Relaxed structures from a DFT study of the aqueous equilibrium [In(H2O)6]³⁺ + C7H5O2⁻ ⇌ [In(C7H5O2)(H2O)5]²⁺ + H2O; ligand, in any protonation state: benzoate

They can include metastable forms and fragments. Learned potentials proposed many of the starting structures.

A dissolved species (7 C, 15 H, 1 In and 7 O atoms, charge +2, singlet), relaxed in B3LYP-D4 in a continuum of water:
30
pbc="F F F"
In -0.324 -0.24 -2.157
O 0.042 0.225 -0.117
C 0.189 -0.609 0.86
C 0.422 -0.007 2.208
C 0.474 1.388 2.373
C 0.692 1.936 3.637
C 0.86 1.098 4.746
C 0.81 -0.292 4.587
C 0.592 -0.843 3.324
O 0.146 -1.852 0.726
H 0.343 2.038 1.507
H 0.731 3.021 3.76
H 1.03 1.529 5.736
H 0.941 -0.948 5.451
H 0.553 -1.926 3.196
O -0.236 -2.388 -1.76
O 1.839 -0.249 -2.644
O -0.288 1.929 -2.571
O -0.715 -0.511 -4.316
O -2.541 -0.212 -1.966
H -0.118 -2.383 -0.751
H 2.125 0.436 -3.274
H -0.523 2.492 -1.812
H -1.522 -1.013 -4.527
H -2.935 0.677 -2.007
H -1.055 -2.873 -1.962
H 0.009 -0.942 -4.805
H -2.87 -0.611 -1.141
H -0.847 2.225 -3.312
H 2.179 -1.093 -2.989

A dissolved species (7 C, 17 H, 1 In and 8 O atoms, charge +2, singlet), relaxed in B3LYP-D4 in a continuum of water:
33
pbc="F F F"
In 0.505 1.825 -0.582
O -1.415 -0.86 -1.273
C -0.717 -0.996 -0.246
C -0.779 -2.263 0.547
C -0.009 -2.419 1.712
C -0.08 -3.604 2.446
C -0.919 -4.641 2.023
C -1.688 -4.492 0.862
C -1.619 -3.307 0.127
O 0.087 -0.09 0.208
H 0.644 -1.609 2.039
H 0.52 -3.719 3.352
H -0.974 -5.569 2.598
H -2.343 -5.301 0.53
H -2.217 -3.186 -0.777
O 1.771 0.836 -2.304
O -1.466 2.838 0.035
O -1.013 1.518 -2.246
O 0.728 2.384 1.66
O 1.058 3.757 -1.485
O 2.715 1.795 -0.006
H 0.966 3.313 1.819
H -0.624 1.513 -3.136
H 1.343 0.038 -2.656
H -1.391 3.622 0.604
H 2.884 1.533 0.915
H 0.382 4.452 -1.392
H 1.897 1.419 -3.072
H 3.214 1.177 -0.567
H -1.278 0.568 -2.042
H -0.072 2.227 2.19
H 1.89 4.139 -1.152
H -2.002 3.105 -0.731

A dissolved species (7 C, 13 H, 1 In and 6 O atoms, charge +2, singlet), relaxed in B3LYP-D4 in a continuum of water:
27
pbc="F F F"
In 0.404 0.506 2.036
O -1.018 0.297 0.341
C -0.087 -0.097 -0.442
C -0.366 -0.429 -1.853
C -1.679 -0.339 -2.348
C -1.939 -0.648 -3.683
C -0.894 -1.044 -4.526
C 0.414 -1.134 -4.036
C 0.681 -0.828 -2.701
O 1.093 -0.191 0.04
H -2.487 -0.028 -1.685
H -2.959 -0.579 -4.068
H -1.101 -1.284 -5.572
H 1.228 -1.442 -4.696
H 1.698 -0.895 -2.312
O -0.089 -1.525 2.776
O 0.82 2.626 1.551
O -0.93 1.222 3.612
O 2.313 0.527 3.104
H -1.093 0.599 4.344
H 0.075 -2.232 2.126
H 2.864 -0.264 2.962
H 0.117 3.064 1.038
H 2.238 0.634 4.07
H 0.381 -1.79 3.587
H 0.998 3.205 2.314
H -0.682 2.071 4.02

A dissolved species (7 C, 15 H, 1 In and 7 O atoms, charge +2, singlet), relaxed in B3LYP-D4 in a continuum of water:
30
pbc="F F F"
In -1.268 -0.078 -1.752
O 0.093 0.223 -0.157
C 0.327 -0.59 0.822
C 1.32 -0.121 1.837
C 1.947 1.129 1.705
C 2.87 1.554 2.661
C 3.174 0.735 3.755
C 2.552 -0.512 3.891
C 1.628 -0.939 2.937
O -0.223 -1.705 0.947
H 1.708 1.765 0.852
H 3.355 2.527 2.553
H 3.897 1.07 4.503
H 2.788 -1.152 4.745
H 1.141 -1.91 3.039
O -1.848 -2.062 -1.019
O 0.253 -1.081 -3.022
O -0.585 1.817 -2.661
O -2.726 -0.149 -3.418
O -2.873 0.986 -0.646
H -1.299 -2.099 -0.166
H 0.543 -0.567 -3.796
H -0.102 2.403 -2.052
H -2.343 -0.398 -4.278
H -3.745 0.978 -1.079
H -2.785 -2.14 -0.768
H -3.478 -0.751 -3.276
H -3.02 0.661 0.26
H -1.29 2.36 -3.055
H -0.012 -1.954 -3.361

A dissolved species with 12 outer waters (7 C, 39 H, 1 In and 19 O atoms, charge +2, singlet), relaxed in B3LYP-D4 in a continuum of water:
66
pbc="F F F"
In 0.218 -0.05 -0.329
O 1.865 1.074 0.867
C 2.04 0.128 1.701
C 2.967 0.283 2.846
C 3.687 1.478 3.014
C 4.555 1.621 4.096
C 4.707 0.576 5.015
C 3.991 -0.616 4.851
C 3.122 -0.764 3.77
O 1.39 -0.947 1.519
H 3.564 2.289 2.295
H 5.115 2.551 4.226
H 5.388 0.69 5.863
H 4.11 -1.43 5.57
H 2.559 -1.689 3.637
O -0.482 -2.203 -0.149
O 1.789 -0.755 -1.654
O 0.323 1.996 -1.365
O -1.373 -0.11 -1.953
O -1.199 0.663 1.145
H -0.562 -2.532 0.778
H 1.872 -0.161 -2.457
H 0.723 2.707 -0.803
H -1.928 0.711 -1.958
H -1.743 1.479 0.961
H -1.313 -2.432 -0.642
H -1.971 -0.907 -1.921
H -1.804 -0.025 1.55
H -0.573 2.32 -1.633
H 1.618 -1.689 -1.977
O -0.467 -0.417 -4.559
H -1.075 0.008 -5.183
H -0.838 -0.233 -3.663
O -5.07 -3.359 -1.697
H -5.712 -2.633 -1.648
H -5.244 -3.89 -0.903
O -2.604 2.901 0.741
H -3.431 2.97 1.242
H -2.01 3.633 1.068
O -2.481 -2.509 -1.881
H -2.081 -2.879 -2.701
H -3.417 -2.819 -1.822
O -2.314 2.39 -1.872
H -2.789 2.934 -2.517
H -2.591 2.684 -0.968
O -0.831 4.723 1.592
H 0.024 4.416 1.205
H -0.958 5.621 1.249
O 1.756 1.023 -3.637
H 1.03 0.6 -4.148
H 1.29 1.603 -3.001
O -2.68 -1.188 2.329
H -3.269 -1.645 1.708
H -1.956 -1.83 2.513
O -0.877 -3.102 -4.061
H -0.744 -2.192 -4.421
H -1 -3.683 -4.827
O -0.393 -2.699 2.546
H -0.122 -3.522 2.978
H 0.405 -2.126 2.494
O 1.449 3.686 0.448
H 2.216 4.237 0.23
H 1.806 2.855 0.836
O 1.177 -3.276 -2.21
H 0.642 -3.244 -1.393
H 0.502 -3.295 -2.929

A dissolved species with 12 outer waters (7 C, 41 H, 1 In and 20 O atoms, charge +2, singlet), relaxed in B3LYP-D4 in a continuum of water:
69
pbc="F F F"
In -0.006 0.018 -0.057
O -0.402 -2.056 0.206
C -0.326 -2.652 1.351
C -0.658 -4.114 1.343
C -0.635 -4.838 2.546
C -0.945 -6.199 2.554
C -1.28 -6.848 1.36
C -1.304 -6.132 0.157
C -0.996 -4.771 0.148
O 0.005 -2.082 2.406
H -0.373 -4.328 3.474
H -0.926 -6.756 3.494
H -1.523 -7.914 1.367
H -1.565 -6.637 -0.776
H -1.014 -4.21 -0.788
O 1.315 -0.625 -1.775
O -1.58 0.533 1.401
O -1.558 0.038 -1.703
O -0.572 2.2 3.181
O 0.133 2.172 -0.258
O 1.943 0.129 0.924
H 0.262 2.608 2.864
H -1.248 0.725 -2.366
H 0.769 -1.114 -2.447
H -1.239 1.228 2.045
H 2.095 0.326 1.888
H -0.578 2.687 -0.737
H 1.688 0.182 -2.223
H 2.489 -0.669 0.693
H -1.474 -0.808 -2.202
H -0.29 1.463 3.765
H 1.01 2.608 -0.403
H -2.346 0.938 0.92
O -1.831 3.452 -1.502
H -1.955 4.404 -1.27
H -2.584 2.958 -1.114
O 2.585 3.259 -0.341
H 2.623 4.194 -0.596
H 2.535 3.261 0.649
O -0.493 -1.834 -3.384
H -0.528 -2.772 -3.624
H -0.66 -1.315 -4.213
O -0.621 1.88 -3.418
H 0.337 1.929 -3.204
H -1.045 2.627 -2.942
O 2.038 3.188 2.36
H 2.374 2.386 2.824
H 2.339 3.94 2.892
O 0.179 -0.197 4.398
H -0.008 -0.603 5.257
H 0.027 -0.895 3.72
O 2.523 0.732 3.459
H 3.326 0.306 3.795
H 1.763 0.369 3.98
O -1.038 -0.059 -5.362
H -0.389 0.049 -6.074
H -0.921 0.728 -4.784
O -2.149 6.105 -0.874
H -1.584 6.388 -0.137
H -1.905 6.692 -1.607
O 3.104 -2.038 -0.153
H 2.61 -1.721 -0.939
H 4.04 -1.978 -0.397
O -3.455 1.495 -0.333
H -3.092 0.838 -0.963
H -4.409 1.332 -0.286
O 2.13 1.732 -2.756
H 2.819 1.82 -3.432
H 2.44 2.248 -1.984
